Relaxed crystal structures

Ga4BiSb3 (I-42m), relaxed in r2SCAN:
{"group": "I-42m", "cell": {"a": 6.188, "c": 12.376}, "sites": [["Ga", "8i", 0.2551, 0.2551, 0.1268], ["Bi", "2a", 0, 0, 0], ["Sb", "2b", 0, 0, 0.5], ["Sb", "4d", 0, 0.5, 0.25]]}

CoRu3Ga4 (Im-3m), relaxed in r2SCAN:
{"group": "Im-3m", "cell": {"a": 5.953}, "sites": [["Ga", "8c", 0.25, 0.25, 0.25], ["Co", "2a", 0, 0, 0], ["Ru", "6b", 0, 0.5, 0.5]]}

Ir3Ga4Al (P-4n2), relaxed in r2SCAN:
{"group": "P-4n2", "cell": {"a": 5.835, "c": 14.1}, "sites": [["Ir", "2a", 0, 0, 0], ["Ir", "4e", 0, 0, 0.3258], ["Ir", "4h", 0, 0.5, 0.088], ["Ir", "2d", 0, 0.5, 0.75], ["Al", "4f", 0.1688, 0.3312, 0.25], ["Ga", "8i", 0.3503, 0.2269, 0.0536], ["Ga", "8i", 0.1556, 0.1886, 0.8455]]}

Ga4SnSb3 (I-42m), relaxed in r2SCAN:
{"group": "I-42m", "cell": {"a": 6.126, "c": 12.313}, "sites": [["Ga", "8i", 0.2481, 0.2481, 0.1239], ["Sn", "2a", 0, 0, 0], ["Sb", "2b", 0, 0, 0.5], ["Sb", "4d", 0, 0.5, 0.25]]}

Ga4Bi3Sb (I-42m), relaxed in r2SCAN:
{"group": "I-42m", "cell": {"a": 6.297, "c": 12.591}, "sites": [["Ga", "8i", 0.2447, 0.2447, 0.1231], ["Sb", "2a", 0, 0, 0], ["Bi", "2b", 0, 0, 0.5], ["Bi", "4d", 0, 0.5, 0.25]]}

Ga4Bi3As (I-42m), relaxed in r2SCAN:
{"group": "I-42m", "cell": {"a": 6.181, "c": 12.334}, "sites": [["Ga", "8i", 0.2315, 0.2315, 0.1186], ["As", "2a", 0, 0, 0], ["Bi", "2b", 0, 0, 0.5], ["Bi", "4d", 0, 0.5, 0.25]]}

Ir3ZnGa4 (P-4n2), relaxed in r2SCAN:
{"group": "P-4n2", "cell": {"a": 5.884, "c": 13.901}, "sites": [["Ir", "2a", 0, 0, 0], ["Ir", "4e", 0, 0, 0.3252], ["Ir", "4h", 0, 0.5, 0.0804], ["Ir", "2d", 0, 0.5, 0.75], ["Zn", "4f", 0.162, 0.338, 0.25], ["Ga", "8i", 0.3452, 0.2276, 0.0576], ["Ga", "8i", 0.1648, 0.1871, 0.8445]]}

Ga4BiSb3 (P-43m), relaxed in r2SCAN:
{"group": "P-43m", "cell": {"a": 6.188}, "sites": [["Ga", "4e", 0.2536, 0.2536, 0.2536], ["Sb", "3c", 0, 0.5, 0.5], ["Bi", "1a", 0, 0, 0]]}

Ga4BiSb3 (Pmn21), relaxed in r2SCAN:
{"group": "Pmn2_1", "cell": {"a": 8.715, "b": 7.549, "c": 7.195}, "sites": [["Bi", "2a", 0, 0.834, 0], ["Sb", "2a", 0, 0.1689, 0.4999], ["Sb", "4b", 0.2504, 0.334, -0.0002], ["Ga", "2a", 0, 0.8354, 0.3815], ["Ga", "2a", 0, 0.1746, 0.8709], ["Ga", "4b", 0.2451, 0.3364, 0.371]]}

Ga4BiSb3 (R3m), relaxed in r2SCAN:
{"group": "R3m", "cell": {"a": 4.373, "c": 42.913}, "sites": [["Bi", "3a", 0, 0, 0], ["Ga", "3a", 0, 0, 0.0639], ["Sb", "3a", 0, 0, 0.7508], ["Ga", "3a", 0, 0, 0.8128], ["Sb", "3a", 0, 0, 0.4998], ["Ga", "3a", 0, 0, 0.5618], ["Sb", "3a", 0, 0, 0.2489], ["Ga", "3a", 0, 0, 0.3107]]}
